Relaxed surfaces of La2NiSi2Ga (Pmm2)

Miller indices refer to the conventional cell with roughly a = 4.2 Å, b = 4.2 Å, c = 7.3 Å. A slab's termination, or an adsorbate's site, needn't be the most stable one. Unless it was free, the lattice is the bulk crystal's, which may come from another functional.

A (111) slab (5 Ga, 10 La, 5 Ni and 10 Si atoms), relaxed in r2SCAN with the first 6 atoms held:
30
Lattice="6.024 0 0 2.8149 7.7993 0 0 0 27.7065" pbc="T T F"
Ga 6.221 2.179 13.388
Ni 7.628 6.027 13.367
La 4.617 7.121 13.824
La 3.209 3.32 13.865
Si 4.814 0.35 14.253
Si 6.221 4.457 14.34
Ga 6.094 4.393 7.906
La 1.442 1.603 8.334
La 2.888 5.611 8.35
Ni 4.471 0.559 8.392
Si 4.456 2.795 8.689
Si 5.84 6.653 8.748
Ni 4.366 7.225 10.498
Ga 2.996 3.349 10.605
La 4.607 0.48 11.035
La 6.018 4.496 11.145
Si 1.606 1.512 11.487
Si 3.033 5.628 11.575
Ga 3.425 1.004 16.181
Ni 4.842 4.848 16.171
La 6.444 2.158 16.593
La 7.84 5.939 16.556
Si 3.449 3.285 17.14
Si 4.836 6.97 17.052
Ni 2.018 3.699 18.928
Ga 3.362 7.639 18.954
La 3.606 0.969 19.412
La 4.967 4.793 19.412
Si 7.882 5.844 19.626
Si 6.566 2.153 19.66

A (102) slab (5 Ga, 10 La, 5 Ni and 10 Si atoms), relaxed in r2SCAN with the first 6 atoms held:
30
Lattice="4.1179 0 0 0 11.3631 0 0 0 27.827" pbc="T T F"
Si 0 8.229 13.389
Si 2.059 2.405 13.564
La 2.059 10.636 13.919
La 0 4.887 14.002
Ni 0 1.725 14.394
Ga 2.059 7.371 14.438
Si 0 1.479 8.019
Si 2.059 6.939 8.219
La 2.059 3.798 8.325
La 0 9.38 8.494
Ni 0 6.222 8.809
Ga 2.059 0.558 8.855
Si 0 4.787 10.578
Si 2.059 10.302 10.743
La 0 1.428 11.249
La 2.059 7.21 11.203
Ga 2.059 3.925 11.618
Ni 0 9.629 11.569
Si 0 0.254 16.165
Si 2.059 5.775 16.306
La 2.059 2.683 16.682
La 0 8.326 16.716
Ni 0 5.233 17.271
Ga 2.059 10.827 17.286
Si 0 3.644 18.988
Si 2.059 9.229 19.207
La 2.059 6.034 19.349
Ni 0 8.434 19.399
La 0 0.302 19.609
Ga 2.059 2.59 19.929

A (223) slab (9 Ga, 18 La, 9 Ni and 18 Si atoms), relaxed in r2SCAN with the first 21 atoms held:
54
Lattice="6.024 0 0 2.4207 16.9848 0 0 0 27.0491" pbc="T T F"
Si 1.605 1.119 11.588
Ni 4.419 6.865 11.641
La 6.024 4.113 11.69
Si 3.012 5.157 12.344
La 1.407 7.869 12.27
Ga 5.827 10.759 12.307
Si 4.419 8.814 12.861
Ni 7.234 14.559 12.914
La 2.815 11.807 12.963
La 4.222 15.564 13.543
Ga 6.221 1.469 13.58
Si 5.827 12.852 13.618
Si 7.234 16.508 14.135
La 3.209 2.517 14.237
Ni 1.605 5.269 14.188
La 4.617 6.274 14.817
Si 6.221 3.562 14.891
Ga 3.012 9.164 14.854
Si 1.605 7.218 15.408
La 6.024 10.212 15.511
Ni 4.419 12.964 15.461
La 2.448 15.042 8.095
Ni 4.458 0.658 8.329
La 1.48 1.712 8.487
Ga 6.113 4.554 8.505
Si 5.453 15.877 8.513
Si 4.489 2.818 9.037
La 2.907 5.679 9.184
Ni 1.272 8.392 9.658
Ga 2.803 12.307 9.693
Si 5.85 6.644 9.756
La 4.232 9.419 9.793
Si 7.273 10.543 10.324
Ni 3.974 16.181 10.296
La 5.673 13.378 10.412
La 4.613 0.172 11.008
Ga 3.016 3.06 11.021
Si 2.612 14.427 11.081
La 7.349 13.985 16.047
Si 3.06 11.275 16.2
Ga 5.759 16.868 16.153
Si 4.299 14.901 16.626
Ni 4.803 3.667 16.728
La 0.377 0.912 16.886
Si 3.341 2.031 17.245
La 1.738 4.679 17.391
Ga 6.153 7.524 17.4
Si 4.658 5.644 17.806
Ni 1.677 11.142 18.018
La 3.195 8.58 18.096
Si 6.103 9.64 18.521
La 4.75 12.425 18.633
Ga 2.811 15.224 18.656
Si 7.863 13.089 19.008

A (110) slab (10 Ga, 20 La, 10 Ni and 20 Si atoms), relaxed in r2SCAN:
60
Lattice="6.024 0 0 0 14.3939 0 0 0 30.6676" pbc="T T F"
La 0.152 12.145 7.902
Ga 3.352 10.82 7.961
Si 3.166 13.224 8.044
Si 1.657 9.605 9.239
La 4.663 1.177 9.272
Ni 1.61 14.341 9.318
La 4.651 8.357 9.369
Si 1.75 2.184 9.486
Ni 1.572 7.41 9.789
Ga 0.235 3.558 10.805
La 3.166 4.773 10.787
Ga 0.195 10.828 10.817
Si 0.17 13.315 10.831
Si 0.169 5.982 10.862
La 3.195 12.108 10.923
Ni 4.767 7.142 12.233
Si 4.817 2.243 12.326
La 1.802 8.332 12.287
Si 4.814 9.454 12.31
Ni 4.803 14.354 12.335
La 1.809 1.111 12.387
Ga 3.39 3.601 13.806
La 0.384 4.813 13.834
Si 3.411 6.067 13.806
Ga 3.419 10.799 13.834
La 0.401 12.028 13.852
Si 3.434 13.275 13.882
Ni 1.994 7.144 15.298
La 5.019 8.328 15.299
Si 1.997 9.449 15.316
La 5.003 1.131 15.369
Si 2 2.252 15.352
Ni 2.004 14.341 15.37
Ga 0.578 3.602 16.833
La 3.596 4.831 16.816
Si 0.563 6.078 16.786
La 3.614 12.01 16.833
Ga 0.607 10.798 16.862
Si 0.586 13.264 16.862
Ni 5.218 7.157 18.333
La 2.188 8.308 18.281
Si 5.204 9.44 18.341
La 2.195 1.135 18.381
Si 5.208 2.257 18.357
Ni 5.254 14.339 18.435
La 0.802 4.911 19.744
Si 3.828 6.118 19.837
Si 3.828 13.179 19.806
Ga 3.803 3.631 19.851
Ga 3.763 10.755 19.862
La 0.831 11.969 19.88
Ni 2.425 0.213 20.878
Si 2.248 9.381 21.181
La 5.37 1.16 21.299
Ni 2.388 7.144 21.35
Si 2.34 2.408 21.429
La 5.358 8.374 21.395
Si 0.831 6.027 22.624
Ga 0.645 3.623 22.707
La 3.846 4.948 22.765

A (100) slab (8 Ga, 16 La, 8 Ni and 16 Si atoms), relaxed in r2SCAN:
48
Lattice="4.1179 0 0 0 14.3939 0 0 0 33.2269" pbc="T T F"
La 0 2.265 8.126
La 2.059 6.197 8.157
Si 2.059 1.066 9.909
Ni 0 7.172 9.893
Ga 2.059 10.821 9.932
Si 0 4.873 9.975
Ni 0 0.053 10.134
Ga 2.059 3.57 10.143
Si 2.059 8.352 10.141
Si 0 12.136 10.118
La 2.059 6.068 12.239
La 0 9.551 12.157
La 2.059 13.247 12.17
La 0 2.296 12.254
Ni 0 0.044 14.397
Si 2.059 1.102 14.449
Ga 2.059 3.58 14.404
Si 0 4.934 14.407
Ni 0 7.233 14.38
Si 2.059 8.317 14.408
Ga 2.059 10.785 14.408
Si 0 12.141 14.445
La 0 2.349 16.627
La 2.059 6.052 16.605
La 0 9.546 16.6
La 2.059 13.249 16.622
Ni 0 0.036 18.847
Si 2.059 1.121 18.819
Ga 2.059 3.588 18.819
Si 0 4.944 18.782
Ni 0 7.241 18.83
Si 2.059 8.299 18.778
Ga 2.059 10.776 18.823
Si 0 12.131 18.82
La 0 9.493 20.973
La 2.059 13.265 20.988
La 0 2.354 21.07
La 2.059 6.05 21.057
Si 2.059 1.156 23.086
Si 0 4.939 23.109
Ni 0 7.25 23.093
Ga 2.059 10.767 23.084
Ga 2.059 3.624 23.295
Si 2.059 8.263 23.318
Si 0 12.07 23.252
Ni 0 14.369 23.334
La 0 9.462 25.101
La 2.059 13.394 25.07

A (100) slab (4 Ga, 8 La, 4 Ni and 8 Si atoms), relaxed in r2SCAN with the first 12 atoms held:
24
Lattice="4.1179 0 0 0 7.1969 0 0 0 31.0286" pbc="T T F"
Ni 0 0.038 12.217
Si 2.059 1.112 12.217
Ga 2.059 3.581 12.217
Si 0 4.935 12.217
La 0 2.344 14.415
La 2.059 6.05 14.415
Ni 0 0.038 16.613
Si 2.059 1.112 16.613
Ga 2.059 3.581 16.613
Si 0 4.935 16.613
La 0 2.344 18.812
La 2.059 6.05 18.812
Ga 2.059 3.595 7.714
Ni 0 0.033 7.883
Si 2.059 1.109 7.88
Si 0 4.909 7.922
La 0 2.319 9.94
La 2.059 6.052 9.952
Si 0 4.926 20.946
Si 2.059 1.106 20.978
Ga 2.059 3.573 21.085
Ni 0 0.02 21.352
La 2.059 6.039 23.038
La 0 2.374 23.061

A (101) slab (4 Ga, 8 La, 4 Ni and 8 Si atoms), relaxed in r2SCAN with the first 10 atoms held:
24
Lattice="4.1179 0 0 0 8.4337 0 0 0 30.0591" pbc="T T F"
Si 2.059 2.095 12.27
Ni 0 1.178 12.83
La 0 4.292 13.504
Si 0 7.65 14.029
Ga 2.059 6.494 14.735
La 2.059 1.313 15.324
Si 2.059 4.387 16.022
Ni 0 3.471 16.582
La 0 6.584 17.256
Si 0 1.508 17.781
La 2.059 5.581 8.026
Si 2.059 8.403 8.744
Ni 0 7.269 8.99
La 0 1.929 9.746
Si 0 5.344 10.281
Ga 2.059 4.166 10.905
La 2.059 7.444 11.644
Ga 2.059 0.377 18.518
La 2.059 3.664 19.039
Si 2.059 6.74 19.805
Ni 0 5.819 20.283
La 0 0.463 21.051
Si 0 3.729 21.324
Ga 2.059 2.587 22.056

A (211) slab (6 Ga, 12 La, 6 Ni and 12 Si atoms), relaxed in r2SCAN with the first 16 atoms held:
36
Lattice="8.2917 0 0 -4.0901 8.3923 0 0 0 26.2751" pbc="T T F"
La -0.027 2.008 10.937
La 4.212 2.053 10.965
Ga 0.071 7.248 11.58
Ni 4.169 7.225 11.565
Si -2.127 8.197 12.163
Si 2.214 8.293 12.222
La -2.072 5.052 12.81
La 2.167 5.097 12.838
Ni 6.214 1.877 13.438
Ga 2.116 1.9 13.452
Si -0.082 2.849 14.036
Si 4.259 2.945 14.094
La 0.122 8.142 14.71
La 4.175 8.096 14.682
Ga 0.071 4.945 15.325
Ni 4.169 4.921 15.31
Ga 4.173 0.917 7.973
Ni -0.055 1.35 8.296
Si 2.089 1.958 8.592
Si 6.17 2.138 8.666
La -2.053 7.313 9.073
La 2.262 7.461 9.101
Ga 2.119 4.202 9.605
Ni 6.232 4.187 9.749
Si -0.05 5.17 10.303
Si 4.251 5.26 10.336
Si -2.119 5.861 15.985
Si 2.21 5.929 15.988
La 6.22 2.719 16.529
La 2.126 2.719 16.551
Ni 2.128 7.891 17.312
Ga -1.998 8.044 17.315
Si -0.1 0.7 17.606
Si 4.271 0.706 17.648
La 0.145 6.066 18.236
La 4.105 6.088 18.225

A (311) slab (8 Ga, 16 La, 8 Ni and 16 Si atoms), relaxed in r2SCAN with the first 18 atoms held:
48
Lattice="8.2917 0 0 2.1566 11.5889 0 0 0 26.7316" pbc="T T F"
Ni 2.124 10.738 11.888
Ga 6.318 10.763 11.899
La 2.167 5.537 12.132
La 6.22 5.488 12.111
Si 1.963 0.205 12.321
Si 6.304 0.309 12.364
Ni 6.214 2.456 13.244
Ga 2.116 2.481 13.255
La 4.175 8.795 13.467
La 8.414 8.844 13.488
Si 8.21 3.512 13.677
Si 4.259 3.616 13.72
Ni 4.169 5.762 14.6
Ga 8.363 5.788 14.611
La 8.265 0.513 14.823
La 4.212 0.562 14.844
Si 6.165 6.819 15.033
Si 2.214 6.923 15.076
Ga 4.165 0.708 8.012
Ni 8.222 1.149 8.273
Si 2.079 1.786 8.485
Si 6.157 1.979 8.497
Ga 2.104 4.205 9.121
Ni 6.158 4.164 9.264
La 4.204 10.448 9.437
La 8.509 10.606 9.435
Si 8.2 5.168 9.681
Si 4.219 5.322 9.749
Ga 8.373 7.473 10.405
Ni 4.193 7.46 10.604
La 8.262 2.221 10.746
La 4.206 2.307 10.839
Si 6.207 8.509 10.974
Si 2.201 8.587 11.015
Ga 6.312 9.058 16.061
La 2.115 3.793 16.152
La 6.227 3.796 16.157
Ni 2.153 8.971 16.285
Si 4.145 10.182 16.383
Si 8.465 10.219 16.387
Ni 6.222 0.735 17.444
La 4.159 7.217 17.355
La 8.391 7.212 17.415
Ga 2.092 0.886 17.479
Si 8.185 1.96 17.545
Si 4.274 1.988 17.572
La 2.067 10.652 18.667
La 6.412 10.683 18.681

A (301) slab (8 Ga, 16 La, 8 Ni and 16 Si atoms), relaxed in r2SCAN with the first 18 atoms held:
48
Lattice="4.1179 0 0 0 22.034 0 0 0 26.9035" pbc="T T F"
La 0 10.226 11.432
Si 0 20.256 11.633
Ga 2.059 18.929 11.903
La 2.059 6.805 12.128
Si 2.059 16.51 12.396
Ni 0 15.458 12.61
La 0 3.174 12.868
Si 0 13.204 13.069
Ga 2.059 11.877 13.339
La 2.059 21.787 13.564
Si 2.059 9.457 13.832
Ni 0 8.405 14.046
La 0 18.156 14.304
Si 0 6.152 14.505
Ga 2.059 4.825 14.775
La 2.059 14.735 15.001
Si 2.059 2.405 15.268
Ni 0 1.353 15.482
La 2.059 6.14 8.116
Ni 0 14.585 8.347
Si 2.059 15.574 8.269
La 0 2.363 8.684
Ga 2.059 11.007 8.901
Si 0 12.334 8.893
La 2.059 20.958 9.412
Ni 0 7.44 9.601
Si 2.059 8.648 9.613
La 0 17.122 10.041
Ga 2.059 3.908 10.343
Si 0 5.247 10.293
La 2.059 13.796 10.717
Ni 0 0.393 10.795
Si 2.059 1.534 11.003
La 0 11.114 15.799
Si 0 21.125 15.943
Ga 2.059 19.812 16.195
La 2.059 7.741 16.443
Ni 0 16.349 16.823
Si 2.059 17.371 16.766
La 0 4.154 17.118
Si 0 14.098 17.277
La 2.059 0.608 17.651
Ga 2.059 12.826 17.712
Si 2.059 10.358 18.053
Ni 0 9.305 18.293
La 0 18.887 18.344
Si 0 6.984 18.633
Ga 2.059 5.642 18.935

A (211) slab (12 Ga, 24 La, 12 Ni and 24 Si atoms), relaxed in r2SCAN with the first 28 atoms held:
72
Lattice="9.3359 0 0 -2.0706 14.9073 0 0 0 26.8472" pbc="T T F"
La -0.254 7.103 11.537
La 3.378 14.556 11.537
La 7.265 3.272 11.565
La 1.562 10.726 11.565
Ni 2.597 1.046 12.165
Ga 4.414 4.719 12.18
Ni 6.23 8.499 12.165
Ga -1.29 12.172 12.18
Si 4.414 2.335 12.822
Si 6.23 6.279 12.763
Si -1.29 9.788 12.822
Si 0.527 13.732 12.763
La 9.082 0.154 13.41
La 1.562 3.777 13.438
La 3.378 7.607 13.41
La 5.195 11.231 13.438
Ni 6.23 1.55 14.038
Ni 0.527 9.004 14.038
Ga 8.046 5.223 14.052
Ga 2.343 12.677 14.052
Si 0.527 6.783 14.636
Si 4.159 14.237 14.636
Si 8.046 2.839 14.694
Si 2.343 10.293 14.694
La 3.378 0.658 15.282
La 5.195 4.281 15.31
La 7.011 8.112 15.282
La -0.509 11.735 15.31
La 8.984 2.216 8.097
La 3.281 9.67 8.097
Ga 6.229 3.796 8.504
Ga 0.526 11.25 8.504
Ni -0.902 7.301 8.929
Ni 2.73 14.754 8.929
Si 8.227 5.059 9.028
Si 2.523 12.513 9.028
Si 6.374 1.436 9.163
Si 0.671 8.89 9.163
La 5.567 6.578 9.74
La -0.136 14.031 9.74
La 3.639 2.762 9.769
La 7.271 10.215 9.769
Ni 8.319 0.551 10.165
Ni 2.616 8.005 10.165
Ga 0.807 4.236 10.267
Ga 4.44 11.689 10.267
Si 2.635 5.783 10.827
Si 6.267 13.237 10.827
Si 0.819 1.809 10.892
Si 4.451 9.263 10.892
Ga 2.332 5.769 16.013
Ga 5.965 13.222 16.013
Ni 0.499 2.112 16.073
Ni 4.132 9.566 16.073
Si 2.362 3.398 16.49
Si 5.995 10.851 16.49
Si 4.148 7.335 16.577
Si -1.555 14.789 16.577
La 6.98 1.156 17.162
La -0.572 4.8 17.182
La 1.276 8.61 17.162
La 3.061 12.254 17.182
Ni 4.177 2.455 17.728
Ni 7.81 9.908 17.728
Ga 5.954 6.173 17.845
Ga 0.251 13.627 17.845
Si 4.282 0.181 18.182
Si 6.013 3.774 18.211
Si 7.915 7.635 18.182
Si 0.31 11.228 18.211
La 1.809 1.673 18.793
La 5.442 9.126 18.793

A (212) slab (7 Ga, 14 La, 7 Ni and 14 Si atoms), relaxed in r2SCAN with the first 16 atoms held:
42
Lattice="8.4337 0 0 2.2921 9.0501 0 0 0 27.2989" pbc="T T F"
Si 6.339 1.336 11.579
La 6.434 8.001 11.848
Ga 4.232 5.617 12.114
Si 3.076 7.784 12.325
La 9.413 5.373 12.65
Ni 7.255 2.978 12.942
Si 6.339 5.083 13.286
La 4.141 2.698 13.555
Ga 1.94 0.314 13.822
Si 0.784 2.481 14.033
La 7.121 0.07 14.357
Ni 7.255 6.725 14.649
Si 6.339 8.831 14.993
La 4.141 6.446 15.262
Ga 1.94 4.062 15.529
Si 9.218 6.228 15.74
Ni 1.174 0.954 8.27
Si 8.48 2.852 8.442
La 6.432 0.508 8.548
Ga 6.422 7.072 8.776
Si 3.19 0.204 9.004
La 3.273 6.951 9.254
Ni 9.507 4.516 9.58
Si 8.638 6.664 9.835
La 6.453 4.289 10.138
Ga 4.231 1.919 10.379
Si 3.085 4.074 10.606
La 1.032 1.606 10.978
Ni 9.613 8.326 11.137
La 7.094 3.823 15.968
Ni 4.903 1.393 16.505
Si 3.992 3.504 16.724
La 1.833 1.088 16.967
Ga 10.401 7.835 17.241
Si 6.954 0.959 17.454
La 7.097 7.55 17.748
Ni 4.963 5.103 18.134
Si 4.099 7.223 18.25
La 1.784 5.001 18.583
Ga 8.311 2.616 18.789
Si 7.124 4.749 18.928
La 5.127 2.576 19.279

A (201) slab (5 Ga, 10 La, 5 Ni and 10 Si atoms), relaxed in r2SCAN with the first 11 atoms held:
30
Lattice="4.1179 0 0 0 15.0504 0 0 0 26.8122" pbc="T T F"
La 0 10.409 11.665
Si 2.059 1.705 12.025
Ni 0 0.678 12.339
La 2.059 7.07 12.685
Si 0 13.529 13.01
Ga 2.059 12.234 13.406
La 0 3.526 13.767
Si 2.059 9.873 14.127
Ni 0 8.846 14.441
La 2.059 0.187 14.787
Si 0 6.646 15.113
Si 2.059 0.324 8.022
Ni 0 14.429 8.183
Si 0 12.261 8.936
Ga 2.059 10.917 9.119
La 0 2.127 9.583
Si 2.059 8.631 10.07
Ni 0 7.575 10.369
La 2.059 13.886 10.617
Si 0 5.339 10.977
Ga 2.059 4.071 11.212
Ga 2.059 5.372 15.59
La 0 11.751 15.766
Si 2.059 3.002 16.189
La 2.059 8.293 16.687
Ni 0 2.059 16.889
Si 0 14.757 17.165
Ga 2.059 13.347 17.453
La 0 4.868 17.826
La 2.059 1.377 18.708

A (203) slab (7 Ga, 14 La, 7 Ni and 14 Si atoms), relaxed in r2SCAN with the first 15 atoms held:
42
Lattice="4.1179 0 0 0 19.5235 0 0 0 26.9381" pbc="T T F"
Si 0 8.094 11.72
Ni 0 1.513 11.787
La 0 4.699 11.85
Ga 2.059 7.096 12.635
La 2.059 10.401 12.588
Si 2.059 13.552 12.682
Si 0 19.341 13.341
Ni 0 12.76 13.408
La 0 15.945 13.471
La 2.059 2.125 14.208
Si 2.059 5.275 14.303
Ga 2.059 18.342 14.256
Ni 0 4.484 15.029
Si 0 11.065 14.961
La 0 7.669 15.091
Si 2.059 18.884 8.073
Ni 0 18.063 8.592
La 0 1.675 8.694
Si 0 5.191 8.687
La 2.059 7.437 9.314
Ga 2.059 4.144 9.383
Si 2.059 10.55 9.613
Ni 0 9.743 10.139
Si 0 16.366 10.149
La 0 12.879 10.252
Ga 2.059 15.318 10.901
Si 2.059 2.273 11.042
La 2.059 18.646 11.037
La 2.059 13.378 15.783
Ga 2.059 10.105 15.949
Si 2.059 16.524 15.904
Si 0 2.759 16.602
La 0 18.96 16.613
Ni 0 15.873 16.886
La 2.059 5.075 17.317
Ga 2.059 1.588 17.437
Si 2.059 8.238 17.624
Ni 0 7.433 17.769
Si 0 13.903 18.175
La 0 10.584 18.359
La 2.059 16.059 18.833
Ga 2.059 12.771 19.021

A (312) slab (9 Ga, 18 La, 9 Ni and 18 Si atoms), relaxed in r2SCAN with the first 20 atoms held:
54
Lattice="9.3853 0 0 -1.9053 10.77 0 0 0 27.0603" pbc="T T F"
La 5.664 2.585 11.506
Ni 1.059 0.162 11.687
Si -0.926 8.626 11.947
La 3.89 6.178 12.112
Ga 8.545 3.842 12.352
Si 8.681 1.387 12.511
La 1.952 9.886 12.795
Ni 6.732 7.464 12.976
Si 6.652 5.157 13.236
La 2.083 2.71 13.401
Ga 6.739 0.374 13.641
Si 4.969 8.688 13.8
La 0.145 6.418 14.084
Ni 4.925 3.995 14.265
Si 4.845 1.689 14.525
La -1.629 10.011 14.69
Ga 3.027 7.675 14.93
Si 3.162 5.22 15.089
La 7.724 2.949 15.373
Ni 3.119 0.526 15.555
Ni 6.294 10.367 8.189
Si 6.508 8.173 8.368
La 2.198 5.774 8.466
Ga 6.729 3.532 8.568
Si 6.641 1.124 8.795
La -0.232 9.572 9.059
Ni 4.675 7.062 9.154
Si 4.731 4.763 9.52
Ga 4.631 0.041 9.635
La -0.008 2.263 9.6
Si 2.889 8.364 9.893
La 7.467 6.016 10.214
Ni 2.821 3.671 10.294
Si 2.784 1.347 10.636
La 5.654 9.656 10.85
Ga 0.958 7.317 11.005
Si 1.081 4.849 11.182
Si 1.175 8.991 15.767
La 6.004 6.543 15.946
Ga 1.181 4.201 16.198
Si 1.399 1.763 16.538
La 4.058 10.247 16.635
Ni -0.521 7.902 16.911
Si -0.644 5.628 17.181
La 4.194 3.095 17.254
Ga 8.769 0.697 17.57
Si 6.944 9.014 17.602
La 2.355 6.656 17.859
Ni 6.955 4.32 18.085
Si 6.847 2.016 18.209
La 0.265 10.121 18.314
Si 5.094 5.563 18.696
Ga 4.904 8.034 18.677
La -0.076 3.439 19.061

A (302) slab (8 Ga, 16 La, 8 Ni and 16 Si atoms), relaxed in r2SCAN with the first 24 atoms held:
48
Lattice="4.1179 0 0 0 23.3129 0 0 0 28.0293" pbc="T T F"
Si 0 13.723 11.807
Si 2.059 1.859 11.892
La 2.059 7.261 12.065
La 0 18.818 12.106
Ni 0 0.864 12.297
Ga 2.059 12.469 12.318
Si 2.059 10.182 13.249
Si 0 22.047 13.164
La 2.059 15.585 13.423
La 0 3.829 13.463
Ni 0 9.188 13.654
Ga 2.059 20.793 13.675
Si 0 7.058 14.522
Si 2.059 18.506 14.607
La 2.059 0.596 14.78
La 0 12.153 14.82
Ga 2.059 5.804 15.033
Ni 0 17.512 15.012
Si 0 15.382 15.879
Si 2.059 3.517 15.964
La 2.059 8.92 16.137
La 0 20.477 16.178
Ni 0 2.523 16.369
Ga 2.059 14.127 16.39
Si 2.059 0.117 8.027
Ni 0 22.504 8.272
Si 0 20.417 9.221
La 0 2.041 9.408
Si 2.059 8.485 9.374
Ga 2.059 19.099 9.522
Ni 0 7.526 9.594
Si 0 5.395 10.492
Si 2.059 16.907 10.664
La 0 10.433 10.773
La 2.059 22.182 10.754
Ga 2.059 4.148 10.856
Ni 0 15.897 11.054
Si 0 0.301 17.203
Si 2.059 11.854 17.283
La 2.059 17.139 17.304
La 0 5.554 17.44
Ga 2.059 22.242 17.613
Ni 0 10.972 18.054
La 2.059 2.1 18.501
Si 0 8.661 18.549
La 0 13.864 18.715
Ga 2.059 7.288 18.97
La 2.059 10.47 19.934
